Relaxed structures: amorphous Zr63Hf25Lu12 oxynitride with 15% N

A learned potential made each cell by melting and quenching, and DFT then relaxed it at 0 K.

A cell of the glass, with its volume free (Hf9Lu4N10O55Zr23), relaxed in r2SCAN+rVV10:
101
Lattice="10.8906 0 0 0 10.8906 0 0 0 10.8906" pbc="T T T"
N 5.201 3.438 0.07
O 4.275 6.193 0.322
N 7.667 1.383 0.383
O 6.643 6.799 0.4
O 4.913 0.827 0.582
Hf 0.86 5.126 0.637
O 8.285 9.706 0.737
Zr 3.534 2.658 0.833
N 5.374 9.181 0.788
O 10.487 0.4 0.905
Hf 10.158 9.008 1.332
Lu 8.314 6.076 1.471
O 2.189 0.903 1.629
O 2.052 3.882 1.732
O 10.041 4.696 1.788
Zr 3.589 10.087 1.772
Hf 6.633 10.875 1.757
Zr 8.203 2.794 1.874
Zr 5.166 7.229 1.867
O 1.279 9.46 2.281
O 7.246 4.447 2.522
O 9.683 7.445 2.495
O 1.389 6.219 2.57
Zr 0.423 0.597 2.797
O 4.021 2.836 2.867
O 3.686 8.354 2.872
O 9.808 2.017 2.952
O 6.864 7.143 3.044
N 7.019 1.642 3.062
O 4.939 10.879 3.083
O 4.613 5.683 3.229
O 9.857 10.047 3.185
Zr 2.911 4.568 3.571
Zr 10.452 5.572 3.605
O 7.243 9.8 3.566
Zr 1.764 7.946 3.751
Lu 8.605 0.633 4.347
Zr 6.606 5.385 4.255
Zr 5.205 2.101 4.384
Lu 8.713 8.239 4.394
O 8.622 5.867 4.516
N 0.853 4.351 4.616
O 0.57 0.897 4.776
O 10.859 7.29 4.754
Zr 5.562 9.959 4.948
O 6.646 3.547 5.182
O 3.845 3.768 5.175
O 2.551 6.826 5.229
O 1.869 9.42 5.183
N 4.182 0.508 5.401
Zr 0.185 2.743 5.739
O 6.958 0.403 5.833
O 9.163 2.189 5.796
O 9.57 10.077 6.006
O 5.742 5.892 6.096
O 7.27 8.407 6.141
O 4.682 8.538 6.127
Lu 0.698 5.981 6.443
Hf 0.712 10.452 6.432
O 5.351 2.256 6.696
Zr 2.796 8.283 6.862
Hf 7.487 2.529 6.976
Zr 4.772 4.195 7
O 1.313 1.521 7.078
Zr 3.567 1.198 7.232
O 0.449 3.996 7.302
O 0.73 8.604 7.38
Zr 7.901 10.077 7.405
Hf 5.938 7.418 7.464
O 8.622 3.998 7.636
O 2.597 10.28 7.63
O 3.154 3.251 7.809
O 2.253 6.45 7.754
O 10.146 6.434 7.967
N 7.832 1.088 8.487
O 6.263 3.567 8.529
O 4.791 5.691 8.526
O 3.972 8.097 8.68
N 6.418 9.123 8.669
O 4.841 0.671 8.801
O 7.334 6.493 8.761
Zr 1.275 3.061 8.883
N 9.129 9.481 8.957
Hf 9.062 5.159 9.079
Zr 10.665 8.007 9.169
O 10.883 1.302 9.41
Zr 3.041 6.337 9.602
Zr 4.663 9.762 9.721
Zr 6.14 1.91 9.906
Hf 9.109 0.448 10.023
O 2.514 1.796 10.043
O 10.702 4.204 10.001
O 2.345 4.433 10.136
Zr 5.988 5.103 10.146
Zr 7.627 8.289 10.154
O 1.303 6.84 10.504
O 0.402 9.361 10.542
Hf 1.332 0.279 10.662
O 7.934 4.504 10.714
N 9.397 7.212 10.665
O 2.888 9.869 10.726

A cell of the glass, with its volume free (Hf9Lu4N10O55Zr23), relaxed in r2SCAN+rVV10:
101
Lattice="10.9834 0 0 0 10.9834 0 0 0 10.9834" pbc="T T T"
N 9.996 3.463 0.043
O 5.547 7.423 0.031
O 0.146 8.324 0.148
O 3.39 0.062 0.281
O 8.034 6.324 0.279
O 2.225 3.399 0.357
O 4.821 2.455 0.552
O 5.776 10.082 0.69
Zr 9.362 7.808 0.929
Zr 7.772 10.666 1.095
Zr 2.863 1.738 1.227
Zr 6.116 5.748 1.237
O 7.43 1.713 1.341
Zr 4.229 8.841 1.358
Lu 2.867 5.227 1.454
O 0.66 5.309 1.547
O 2.141 9.174 1.863
O 1.12 0.992 1.969
Lu 9.161 2.905 1.976
O 4.101 6.933 2.089
O 8.91 9.348 2.226
Zr 5.907 2.629 2.288
O 7.43 4.132 2.5
O 4.92 4.55 2.488
O 9.441 6.748 2.791
O 3.885 2.06 3.058
O 6.566 6.555 3.131
O 9.505 1.226 3.231
O 4.338 9.37 3.339
Zr 0.397 5.59 3.477
O 2.482 4.979 3.571
O 6.547 1.14 3.718
O 9.801 4.31 3.666
Zr 0.515 0.963 3.948
Hf 8.143 5.469 3.941
Zr 2.305 9.027 3.893
Hf 4.65 6.217 4.037
O 0.651 7.61 4.079
O 2.336 0.015 4.225
Lu 9.518 8.565 4.183
Lu 4.637 0.273 4.339
O 1.122 2.786 4.512
O 3.234 7.399 4.835
Zr 8.427 0.591 4.875
Hf 3.151 3.317 4.87
O 7.7 9.621 4.975
N 10.353 10.453 5.076
N 4.515 4.722 5.377
O 8.758 6.888 5.367
O 7.396 4.46 5.589
O 0.774 5.348 5.64
O 4.322 1.863 5.767
O 9.653 2.218 5.832
O 5.828 7.015 5.758
O 1.731 9.104 6
Zr 1.733 7.077 6.201
O 5.335 10.406 6.225
Zr 6.495 8.801 6.432
O 7.321 1.278 6.49
Zr 0.321 3.463 6.458
O 2.385 3.333 6.739
O 1.208 0.997 6.802
Zr 5.789 5.185 6.826
Hf 8.178 3.105 6.937
Zr 0.354 10.229 6.989
O 9.677 4.583 7.069
Zr 9.191 6.568 7.289
Zr 5.365 1.267 7.364
O 10.957 7.602 7.363
O 6.216 3.261 7.816
N 8.07 8.569 7.824
O 2.504 7.11 8.012
O 9.853 0.345 8.093
O 3.636 0.105 8.234
Hf 2.216 1.868 8.308
N 7.584 5.819 8.424
O 4.692 5.288 8.505
O 5.367 8.401 8.545
N 0.638 3.231 8.667
O 4.089 2.379 8.814
O 6.386 0.11 8.902
O 8.636 2.834 8.86
O 0.868 9.502 8.971
Zr 8.34 10.387 9.017
Hf 0.834 7.467 9.329
O 10.307 6.004 9.549
Zr 7.054 7.572 9.516
Zr 4.613 10.142 9.614
Hf 10.246 1.773 9.711
Zr 3.808 6.793 9.65
Hf 5.177 3.684 9.811
Zr 8.588 4.64 9.944
O 1.229 0.967 10.004
Hf 0.734 4.459 10.393
N 2.036 6.093 10.356
N 3.151 8.736 10.367
N 8.156 8.946 10.614
N 9.098 0.422 10.718
O 6.84 4.141 10.865
Zr 1.523 10.015 10.918
O 4.479 5.174 10.971

A cell of the glass, with its volume free (Hf9Lu5N9O56Zr22), relaxed in r2SCAN+rVV10:
101
Lattice="10.9257 0 0 0 10.9257 0 0 0 10.9257" pbc="T T T"
O 2.285 1.523 0.041
Zr 0.552 4.044 0.448
O 4.012 9.856 0.441
O 4.203 3.658 0.477
O 8.017 5.914 0.515
O 2.959 6.78 0.493
Lu 8.916 1.913 0.55
Zr 7.574 9.794 0.62
O 0.095 5.865 0.697
O 0.352 8.396 0.672
Zr 2.321 8.668 0.727
Zr 5.556 2.238 1.193
O 0.099 1.048 1.28
O 8.828 8.412 1.525
O 6.319 0.329 1.645
O 6.147 8.719 1.566
O 9.874 3.473 1.702
Zr 10.54 9.858 1.807
O 8.778 0.138 2.023
Hf 1.915 1.283 2.105
Lu 7.002 6.829 2.085
N 1.657 3.431 2.151
N 1.714 10.091 2.237
O 7.311 2.552 2.316
Hf 4.778 9.931 2.312
O 3.947 0.951 2.365
Zr 3.512 4.473 2.351
O 4.939 5.984 2.364
O 3.556 8.414 2.925
N 4.867 3.154 3.175
Zr 7.571 0.732 3.508
Zr 10.725 3.244 3.501
O 7.693 5.46 3.555
O 10.823 8.85 3.66
Zr 6.844 3.751 3.978
O 1.015 1.651 4.12
O 2.896 5.34 4.123
Hf 4.346 6.843 4.097
O 5.7 10.625 4.135
O 6.242 7.605 4.237
Zr 1.888 9.28 4.22
O 8.92 2.265 4.33
O 0.111 4.949 4.339
Zr 4.473 1.45 4.431
O 8.376 10.302 4.716
O 2.957 10.898 4.776
O 6.419 1.913 5.132
O 5.445 5.211 5.131
O 9.109 6.984 5.394
N 2.75 7.659 5.367
Zr 9.732 8.928 5.414
Zr 7.241 6.315 5.517
Zr 1.231 5.874 5.651
O 7.804 4.218 5.782
O 3.372 2.213 5.892
O 0.654 10.154 5.852
Zr 1.561 1.099 6.112
Lu 6.697 10.123 6.248
Hf 8.661 2.505 6.463
O 10.723 2.396 6.626
Lu 4.2 4.186 6.583
O 0.265 7.702 6.551
O 2.083 4.41 6.713
O 5.68 8.249 6.777
O 10.709 5.212 7.13
Hf 3.687 8.017 7.142
N 8.42 8.91 7.083
O 7.957 0.759 7.313
O 2.914 9.917 7.531
O 4.214 6.088 7.604
O 7.472 6.244 7.66
Hf 9.546 6.822 7.671
O 5.486 0.027 7.969
Zr 0.936 9.039 8.084
O 7.821 3.158 8.188
Hf 0.638 3.68 8.151
O 1.923 1.851 8.288
O 4.891 3.123 8.341
O 10.829 10.856 8.255
O 2.232 7.413 8.559
Hf 6.345 7.628 8.714
Zr 6.522 1.669 8.818
Zr 8.909 10.016 8.757
N 10.272 8.218 9.053
O 4.53 8.462 9.172
O 9.424 5.677 9.334
Zr 3.966 10.386 9.345
N 2.089 4.415 9.613
Zr 3.453 6.096 9.627
Zr 3.363 2.755 9.684
Lu 7.45 4.812 9.677
O 5.622 6.064 9.81
N 10.58 2.71 9.868
N 7.644 8.607 9.88
O 1.888 9.926 9.915
O 7.648 0.44 10.036
Hf 0.566 0.822 10.004
O 4.859 1.243 10.22
O 6.96 2.889 10.68
O 9.878 10.552 10.673
Zr 9.668 7.11 10.87

A cell of the glass, with its volume free (Hf9Lu4N10O55Zr23), relaxed in r2SCAN+rVV10:
101
Lattice="10.8102 0 0 0 10.8102 0 0 0 10.8102" pbc="T T T"
Zr 9.5 2.985 0.039
O 9.264 7.311 0.093
O 4.487 10.739 0.19
Zr 7.794 5.929 0.376
Zr 0.491 10.372 0.73
Zr 0.263 6.692 0.972
Zr 3.205 1.247 1.165
O 5.019 2.337 1.232
O 6.981 10.459 1.228
O 10.299 1.403 1.337
O 7.833 2.335 1.321
O 9.737 4.847 1.266
O 1.179 8.505 1.344
Zr 5.259 9.108 1.333
O 1.665 5.39 1.424
N 6.946 7.713 1.435
O 9.305 9.654 1.797
O 4.535 4.904 1.905
N 7.152 5.039 2.083
O 3.988 7.795 2.244
N 1.793 0.139 2.306
Hf 8.45 0.706 2.44
O 2.474 2.866 2.458
Zr 6.204 3.28 2.563
O 4.353 10.458 2.715
O 9.892 7.013 2.841
Zr 5.719 6.454 2.894
Zr 2.731 5.019 2.997
Zr 2.493 9.027 3.049
Zr 0.836 1.845 3.171
Zr 8.179 8.321 3.235
Zr 9.123 4.971 3.269
O 6.778 1.47 3.591
O 10.639 3.573 3.591
O 1.853 7.03 3.655
O 5.992 8.48 3.693
O 9.91 0.842 3.808
O 7.898 10.187 4.045
O 7.953 3.6 4.157
O 7.529 6.478 4.183
O 5.223 3.629 4.341
Zr 5.716 10.58 4.325
O 4.355 6.061 4.423
O 0.775 9.439 4.551
O 2.164 4.367 4.885
Hf 0.31 7.36 4.854
O 3.4 9.462 4.981
O 1.417 1.562 5.136
O 10.066 5.623 5.132
O 9.26 8.306 5.159
Hf 9.702 10.457 5.423
Hf 6.778 2.737 5.494
O 5.228 1.293 5.606
Lu 0.166 3.572 5.799
Lu 4.671 7.833 5.78
Zr 3.9 4.447 5.948
O 6.019 9.57 6.012
Zr 2.013 10.675 5.979
Zr 8.151 6.522 6.204
O 9.629 1.733 6.256
O 1.055 7.396 6.706
O 5.702 3.9 6.857
O 3.736 6.186 7.012
O 6.418 7.086 7.046
O 8.433 10.225 7.014
N 8.43 4.703 7.071
N 0.291 10.324 7.056
O 7.225 1.975 7.357
O 2.99 3.11 7.365
Lu 4.747 1.819 7.634
O 0.802 4.753 7.598
O 2.899 0.475 7.75
O 9.355 7.283 7.767
O 4.5 8.62 7.862
Zr 6.683 9.522 7.904
Hf 9.037 1.143 8.103
Zr 0.099 8.701 8.228
Hf 2.06 6.276 8.302
Hf 9.877 5.421 8.427
Hf 7.094 3.827 8.592
O 5.378 0.055 8.7
Zr 5.1 6.929 8.95
O 2.009 8.407 8.864
Hf 1.797 1.95 8.976
N 10.62 2.214 9.19
Zr 3.542 9.817 9.331
N 5.393 2.915 9.432
O 7.847 10.6 9.424
O 6.939 8.139 9.452
O 8.065 2.25 9.591
N 3.529 5.741 9.595
O 0.504 6.403 9.671
N 8.688 4.629 9.794
O 6.198 5.412 9.898
O 10.172 9.586 9.932
N 1.987 0.32 10.308
O 4.467 8.29 10.409
Lu 6.33 1.208 10.512
O 2.696 2.858 10.499
Zr 4.301 4.172 10.606
Zr 8.246 9.093 10.78

A cell of the glass, with its volume free (Hf9Lu4N10O55Zr23), relaxed in r2SCAN+rVV10:
101
Lattice="10.7663 0 0 0 10.7663 0 0 0 10.7663" pbc="T T T"
O 0.98 2.076 0.248
O 2.752 0.042 0.292
Lu 5.72 2.503 0.359
O 7.517 5.709 0.444
O 0.544 8.236 0.542
O 1.775 4.733 0.695
O 6.046 7.987 0.675
O 3.531 2.574 0.795
O 5.497 0.199 0.957
O 7.537 1.733 1.021
Zr 9.56 1.863 0.998
O 4.347 5.781 1.075
Zr 8.105 7.654 1.159
O 3.6 8.535 1.332
Hf 0.175 5.397 1.843
N 0.763 10.537 1.896
Zr 2.427 1.116 2.058
Zr 3.242 4.306 2.129
O 6.013 3.728 2.207
O 9.327 6.502 2.325
Zr 1.752 8.639 2.27
Zr 7.033 0.263 2.435
N 9.698 3.796 2.442
Hf 4.926 7.246 2.385
O 8.168 9.246 2.397
Zr 7.788 4.841 2.526
O 9.041 0.913 2.814
O 1.366 6.722 2.756
N 6.88 6.772 2.98
O 1.505 4.239 3.202
O 3.676 2.598 3.399
O 3.196 10.662 3.484
O 5.943 9.425 3.567
O 1.092 1.614 3.668
O 4.387 5.213 3.673
Zr 10.541 10.737 3.809
O 6.465 1.485 3.996
N 3.658 7.758 3.99
O 0.586 8.89 3.991
Hf 7.561 8.231 4.242
Hf 10.697 3.326 4.254
Zr 5.551 3.424 4.317
O 7.487 4.274 4.454
Lu 0.835 6.884 4.874
Zr 4.338 9.488 4.881
O 8.782 9.967 4.909
Zr 2.814 1.644 5.116
O 9.265 7.463 5.244
O 9.62 1.941 5.374
Hf 4.365 6.396 5.434
N 10.529 4.982 5.476
Lu 7.726 0.948 5.741
O 6.408 7.287 5.711
O 4.502 2.385 6.029
O 5.431 4.728 6.033
N 1.367 2.683 6.069
O 0.49 10.616 6.087
N 3.332 0.011 6.245
Lu 8.445 5.604 6.159
O 2.553 5.814 6.206
O 6.02 10.102 6.22
Hf 9.826 9.057 6.509
O 0.892 8.057 6.667
N 4.05 8.067 6.78
Zr 1.118 4.48 6.973
Hf 10.667 1.581 7.186
O 6.624 1.887 7.302
O 8.081 8.691 7.425
O 9.022 0.366 7.485
Zr 5.01 0.621 7.453
Zr 2.004 9.71 7.511
O 7.704 4.225 7.614
Zr 6.106 8.209 7.669
Zr 5.721 3.714 7.806
O 10.432 3.403 8.08
O 9.525 6.213 8.103
Zr 3.06 6.892 8.278
O 1.235 0.633 8.628
O 6.867 6.549 8.631
O 10.41 9.237 8.571
O 4.366 5.277 8.677
O 1.326 5.734 8.735
O 2.159 3.274 8.763
O 3.707 10.595 8.848
O 4.712 2.168 9.037
O 6.267 9.946 8.996
N 1.997 8.406 9.161
Zr 8.421 9.975 9.151
O 4.677 7.786 9.341
Zr 8.429 4.978 9.381
Hf 0.06 7.315 9.372
Hf 2.831 1.67 9.678
O 6.388 4.078 9.796
Zr 0.641 3.904 9.962
O 8.788 8.159 10.123
Zr 5.606 6.086 10.18
O 9.347 3.352 10.362
N 9.549 0.225 10.505
Zr 0.647 10.186 10.503
O 10.26 5.678 10.6
Zr 4.531 9.541 10.57

A cell of the glass, with its volume free (Hf9Lu5N9O54Zr21), relaxed in r2SCAN+rVV10:
98
Lattice="10.8728 0 0 0 10.8728 0 0 0 10.8728" pbc="T T T"
Hf 6.255 4.922 0.156
O 7.47 6.488 0.181
Lu 10.169 4.659 0.373
O 2.214 7.3 0.466
O 9.901 9.096 0.451
Zr 1.039 8.994 0.626
N 1.452 0.181 0.733
O 3.005 3.213 0.728
O 6.26 8.764 0.981
O 9.153 1.274 1.227
O 8.019 3.823 1.152
O 0.254 2.892 1.439
Lu 8.134 10.088 1.375
O 1.498 5.27 1.615
O 4.002 0.425 1.712
O 5.778 5.283 2.098
Zr 2.516 6.94 2.519
Hf 6.496 7.384 2.469
N 1.691 8.901 2.636
Zr 2.113 3.549 2.683
Zr 2.242 10.863 2.744
O 6.891 0.348 2.778
O 4.429 7.389 2.798
Zr 10.001 2.035 3.028
Hf 7.154 4.212 3.033
O 7.861 8.782 3.09
O 7.968 6.003 3.244
Zr 5.084 0.766 3.463
O 3.551 2.296 3.463
O 9.472 0.217 3.575
O 1.034 1.435 3.665
N 3.342 4.915 3.756
O 0.363 3.861 3.894
O 6.023 2.57 4.032
O 8.663 3.191 4.083
Hf 7.803 10.396 4.448
O 2.404 7.161 4.598
N 3.318 10.724 4.578
O 6.08 7.511 4.656
Hf 4.307 6.498 4.874
Zr 4.251 3.506 5.024
O 6.328 4.738 4.975
O 0.574 9.901 5.166
O 10.02 6.553 5.308
Zr 2.382 9.011 5.33
N 5.846 10.565 5.272
Lu 7.824 6.385 5.419
Zr 10.48 4.508 5.6
Zr 1.359 1.055 5.728
Zr 7.367 2.946 5.829
O 8.123 8.821 5.797
O 8.23 1.121 5.91
Zr 10.245 8.503 6.09
N 2.928 2.29 6.226
O 8.598 4.461 6.425
O 4.221 5.226 6.435
O 4.113 8.1 6.377
Hf 6.079 8.822 6.531
O 5.529 2.481 6.619
Zr 4.356 0.594 6.709
N 0.051 2.346 6.697
O 1.2 7.998 6.922
O 0.843 5.094 7.04
O 2.557 10.455 7.077
O 6.744 6.982 7.273
O 9.95 10.22 7.338
Zr 9.383 1.3 7.656
O 9.6 7.612 7.867
O 5.523 10.2 7.897
Lu 1.854 3.352 7.965
O 7.578 2.266 8.346
Zr 4.715 6.062 8.311
Zr 0.579 6.527 8.467
Lu 2.893 8.789 8.532
Zr 5.536 3.027 8.655
O 4.241 1.461 8.846
O 2.64 6.593 8.792
O 3.744 4.152 8.866
N 6.464 4.996 8.913
O 4.969 7.956 8.976
Hf 7.91 6.69 9.064
Hf 9.672 9.366 9.227
O 0.791 8.664 9.399
O 7.724 8.723 9.363
O 1.61 1.862 9.523
N 9.499 0.502 9.601
O 1.01 4.752 9.69
O 9.759 6.108 9.718
O 9.706 3.054 9.98
Zr 5.731 9.534 10.068
O 3.697 10.046 10.14
Zr 7.937 2.014 10.529
O 5.997 2.858 10.636
O 4.558 5.876 10.617
O 6.898 0.246 10.654
Zr 3.241 1.174 10.668
Zr 2.701 5.177 10.689
Hf 0.057 1.491 10.752
